Relaxed surfaces of CaAs (P-62m)

Miller indices refer to the conventional cell with roughly a = 7.9 Å, c = 5.9 Å. A slab's termination, or an adsorbate's site, needn't be the most stable one. Unless it was free, the lattice is the bulk crystal's, which may come from another functional.

A (11-20) slab (18 As and 18 Ca atoms), relaxed in r2SCAN with the first 12 atoms held:
36
Lattice="5.9097 0 0 0 13.6184 0 0 0 25.71" pbc="T T F"
Ca 0 6.809 11.441
Ca 0 2.149 11.651
Ca 0 11.47 11.651
As 1.705 0 12.891
As 4.205 0 12.891
As 1.279 4.539 12.891
As 4.631 4.539 12.891
As 1.279 9.079 12.891
As 4.631 9.079 12.891
Ca 2.955 6.809 14.068
Ca 2.955 2.386 14.269
Ca 2.955 11.233 14.269
Ca 0 0 7.811
Ca 0 4.664 7.996
Ca 0 8.955 7.996
As 1.287 2.275 8.944
As 4.623 2.275 8.944
As 1.725 6.809 8.914
As 4.185 6.809 8.914
As 1.287 11.344 8.944
As 4.623 11.344 8.944
Ca 2.955 0 10.15
Ca 2.955 4.413 10.351
Ca 2.955 9.205 10.351
Ca 0 0 15.352
Ca 0 4.673 15.568
Ca 0 8.945 15.568
As 1.691 6.809 16.839
As 4.219 6.809 16.839
As 1.246 2.262 16.875
As 4.664 2.262 16.875
As 1.246 11.357 16.875
As 4.664 11.357 16.875
Ca 2.955 0 17.67
Ca 2.955 4.408 17.832
Ca 2.955 9.21 17.832

A (10-12) slab (24 As and 24 Ca atoms), relaxed in r2SCAN with the first 18 atoms held:
48
Lattice="7.8626 0 0 0 14.8454 0 0 0 25.445" pbc="T T F"
As 0 7.026 10.733
As 3.931 14.607 11.098
Ca 2.481 2.353 11.367
Ca 1.177 9.775 11.367
As 3.931 4.944 11.637
As 0 12.525 12.001
Ca 6.622 0.381 12.223
Ca 5.309 7.587 12.317
As 3.931 10.273 12.514
As 0 3.031 12.931
Ca 1.377 5.717 13.128
Ca 2.691 12.923 13.222
As 3.931 0.779 13.444
As 0 8.36 13.808
Ca 5.108 3.529 14.078
Ca 6.412 10.951 14.078
As 0 13.543 14.347
As 3.931 6.278 14.712
As 7.732 1.166 7.525
Ca 1.237 3.586 7.939
As 0.04 6.278 8.309
Ca 2.609 11.063 8.267
Ca 5.142 1.258 8.748
As 3.751 13.602 8.674
Ca 6.594 8.764 8.827
As 7.858 11.33 9.242
As 3.857 3.986 9.256
Ca 1.005 14.095 9.411
Ca 2.669 6.627 9.579
As 7.787 1.886 9.956
As 3.963 9.264 10.1
Ca 6.525 4.468 10.379
Ca 5.36 12.026 10.532
Ca 1.428 1.278 14.913
Ca 2.593 8.836 15.066
As 0.032 4.04 15.345
As 3.856 11.418 15.489
Ca 6.601 6.677 15.866
Ca 4.936 14.054 16.034
As 3.927 1.974 16.203
As 7.788 9.318 16.189
Ca 2.662 4.54 16.618
Ca 1.21 12.046 16.697
As 7.683 14.548 16.771
As 3.972 7.026 17.136
Ca 6.54 2.241 17.178
Ca 5.168 9.718 17.506
As 3.801 12.138 17.92

A (10-11) slab (36 As and 36 Ca atoms), relaxed in r2SCAN with the first 26 atoms held:
72
Lattice="9.8359 0 0 3.5507 14.4145 0 0 0 28.4095" pbc="T T F"
Ca 11.236 6.481 11.973
Ca 8.093 13.688 11.973
As 9.476 4.132 12.495
As 6.333 11.339 12.495
Ca 7.528 1.78 12.641
Ca 4.385 8.987 12.641
As 4.575 1.995 13.261
As 11.268 9.202 13.261
Ca 1.567 2.037 13.382
Ca 8.261 9.244 13.382
As 6.333 7.05 13.983
As 13.026 14.257 13.983
Ca 4.225 4.847 14.205
Ca 10.918 12.055 14.205
As 11.012 4.802 14.427
As 7.87 12.009 14.427
Ca 8.093 4.882 15.028
Ca 4.95 12.09 15.028
As 6.077 2.65 15.149
As 2.934 9.857 15.149
Ca 4.225 0.34 15.768
Ca 10.918 7.547 15.768
As 1.176 0.513 15.914
As 7.87 7.72 15.914
Ca 8.093 0.822 16.436
Ca 4.95 8.029 16.436
Ca 4.073 12.14 7.737
As 2.909 9.638 7.991
As 6.032 2.607 8.074
Ca 4.157 0.465 8.374
Ca 10.715 7.534 8.404
As 1.097 0.409 8.62
As 7.838 7.755 8.716
Ca 4.829 7.571 8.872
Ca 7.818 0.581 9.013
As 9.487 12.692 9.41
As 2.733 5.499 9.476
Ca 10.498 3.264 9.817
As 4.386 10.411 9.932
Ca 7.437 10.456 9.85
As 7.542 3.25 9.995
Ca 4.588 3.378 10.482
Ca 11.253 10.55 10.481
As 2.453 1.051 10.661
As 9.222 8.339 10.744
Ca 7.416 5.965 11.164
Ca 4.207 13.197 11.345
As 4.297 6.189 11.398
As 10.969 13.343 11.414
As 3.197 5.723 17.013
As 9.939 12.877 16.996
Ca 7.964 10.527 17.066
Ca 1.223 3.287 17.228
As 8.103 3.547 17.658
As 5.076 10.798 17.752
Ca 5.047 3.577 17.916
Ca 11.826 10.79 17.917
As 3.134 1.34 18.393
As 9.888 8.531 18.49
Ca 7.776 6.293 18.553
Ca 4.664 13.628 18.622
As 4.762 6.386 18.941
As 11.413 13.513 19.011
Ca 8.467 13.775 19.384
Ca 1.806 6.23 19.542
As 9.471 4.154 19.688
As 6.472 11.356 19.79
Ca 7.517 1.986 20.034
Ca 4.507 9.077 20.007
As 4.612 2.021 20.338
As 11.482 9.058 20.412
Ca 8.933 10.093 20.633

A (11-22) slab (30 As and 30 Ca atoms), relaxed in r2SCAN with the first 18 atoms held:
60
Lattice="9.8359 0 0 0 13.6184 0 0 0 25.3778" pbc="T T F"
Ca 8.261 6.809 10.656
Ca 8.093 2.149 10.782
Ca 8.093 11.47 10.782
Ca 1.243 0 12.234
Ca 1.082 4.424 12.355
Ca 1.082 9.195 12.355
As 7.87 4.539 12.549
As 2.934 6.809 12.526
As 7.87 9.079 12.549
As 8.126 0 12.89
As 3.19 2.27 12.867
As 3.19 11.349 12.867
Ca 5.118 0 13.018
Ca 4.95 4.66 13.144
Ca 4.95 8.958 13.144
Ca 7.936 6.809 14.596
Ca 7.776 2.386 14.717
Ca 7.776 11.233 14.717
Ca 7.551 0 7.702
Ca 7.441 4.578 7.685
Ca 7.441 9.041 7.685
As 9.254 6.809 7.814
As 9.445 2.271 8.01
As 9.445 11.348 8.01
As 4.654 0 8.06
As 4.533 4.476 8.05
As 4.533 9.142 8.05
Ca 1.552 0 8.222
Ca 1.435 4.69 8.324
Ca 1.435 8.929 8.324
Ca 4.297 6.809 9.854
Ca 4.092 2.325 10.004
Ca 4.092 11.293 10.004
As 6.003 0 10.14
As 1.097 2.262 10.102
As 1.097 11.356 10.102
As 6.131 4.493 10.267
As 6.131 9.125 10.267
As 1.395 6.809 10.489
As 9.702 0 14.942
As 4.789 2.264 14.963
As 4.789 11.354 14.963
As 0.136 4.587 15.263
As 5.098 6.809 15.339
As 0.136 9.031 15.263
Ca 2.126 6.809 15.387
Ca 1.883 2.129 15.566
Ca 1.883 11.49 15.566
Ca 4.83 0 17.076
Ca 4.728 4.371 17.102
Ca 4.728 9.248 17.102
As 1.555 4.605 17.328
As 1.555 9.013 17.328
As 6.552 6.809 17.399
As 1.815 0 17.541
As 6.759 2.262 17.514
As 6.759 11.357 17.514
Ca 8.676 0 17.704
Ca 8.498 4.511 17.779
Ca 8.498 9.107 17.779
